Relaxed structures: P63/mmc Zr3Al3C5(0001) on I4/mcm Pt3Ge(101)

3 cells of Zr3Al3C5(0001) on 1 of Pt3Ge(101), with [01-10] along [010]; the film is strained by −3.3% and −4.7% in the plane and +2.3% along its normal. The learned potential PET-MAD placed the film on the substrate, for up to three pairs of terminations. DFT then relaxed up to 6 Å on each side of the interface, with the rest of the substrate held and the rest of the film rigid, and the same atoms of each slab alone.

The interface (9 Al, 15 C, 6 Ge, 18 Pt and 9 Zr atoms), relaxed in r2SCAN+rVV10:
57
Lattice="5.5188 0 0 2.7594 4.8511 0 0 0 40.32" pbc="T T F"
Ge 5.639 3.516 6.919
Pt 1.71 0.767 7.049
Pt 2.572 3.594 7.226
Pt 4.367 1.437 7.295
Pt 6.441 2.44 9.144
Ge 5.339 0.242 9.261
Pt 2.816 0.325 9.515
Pt 3.8 2.965 9.695
Pt 7.24 4.014 11.408
Ge 2.759 1.783 11.674
Pt 5.519 1.783 11.674
Pt 4.46 4.391 11.938
Pt 3.818 0.744 13.679
Pt 2.82 3.348 13.892
Ge 5.464 3.357 13.96
Pt 1.005 1.142 14.204
Pt 4.49 2.193 16.047
Pt 2.66 0.02 16.141
Pt 1.779 2.818 16.34
Ge 0.202 0.096 16.466
Ge 2.907 1.689 18.336
Pt 5.962 1.731 18.606
Pt 4.12 3.794 18.589
Pt 6.814 4.421 18.646
Al 3.853 0.095 21.005
Al 1.027 1.733 20.992
Al 3.84 3.389 20.986
C 2.908 1.74 21.792
C 0.153 0.121 21.926
C 5.668 3.356 21.927
Zr 1.989 0.118 23.335
Zr 4.749 1.739 23.338
Zr 1.988 3.356 23.338
C 3.836 0.12 24.698
C 1.073 1.738 24.697
C 3.835 3.356 24.698
Zr 0.159 0.119 26.081
Zr 2.919 1.737 26.074
Zr 5.678 3.354 26.081
C 2 0.121 27.509
C 4.759 1.738 27.509
C 2 3.355 27.509
Zr 3.845 0.12 28.799
Zr 1.085 1.737 28.799
Zr 3.845 3.354 28.799
C 0.165 0.119 30.248
C 2.924 1.736 30.248
C 5.683 3.353 30.248
Al 2.008 0.118 31.158
Al 4.768 1.735 31.158
Al 2.008 3.352 31.158
C 2.014 0.121 33.119
C 4.774 1.738 33.119
C 2.014 3.355 33.119
Al 0.161 0.12 33.396
Al 2.921 1.737 33.396
Al 5.68 3.354 33.396

The strained slab of P63/mmc Zr3Al3C5(0001) alone (9 Al, 15 C and 9 Zr atoms), relaxed in r2SCAN+rVV10:
33
Lattice="5.5188 0 0 2.7594 4.8511 0 0 0 25.6" pbc="T T F"
Al 3.844 0.115 6.622
Al 1.084 1.732 6.622
Al 3.844 3.349 6.622
C 0.171 0.115 7.326
C 2.93 1.732 7.326
C 5.69 3.349 7.326
Zr 2.001 0.118 8.936
Zr 4.761 1.735 8.936
Zr 2.001 3.352 8.936
C 3.849 0.118 10.24
C 1.089 1.735 10.24
C 3.849 3.352 10.24
Zr 0.174 0.117 11.64
Zr 2.933 1.734 11.64
Zr 5.692 3.351 11.64
C 2.013 0.119 13.059
C 4.773 1.736 13.059
C 2.013 3.353 13.059
Zr 3.858 0.118 14.348
Zr 1.099 1.736 14.348
Zr 3.858 3.353 14.348
C 0.178 0.118 15.797
C 2.937 1.735 15.797
C 5.697 3.352 15.797
Al 2.022 0.116 16.707
Al 4.781 1.733 16.707
Al 2.022 3.35 16.707
C 2.027 0.119 18.668
C 4.787 1.736 18.668
C 2.027 3.353 18.668
Al 0.174 0.118 18.945
Al 2.934 1.735 18.945
Al 5.693 3.353 18.945
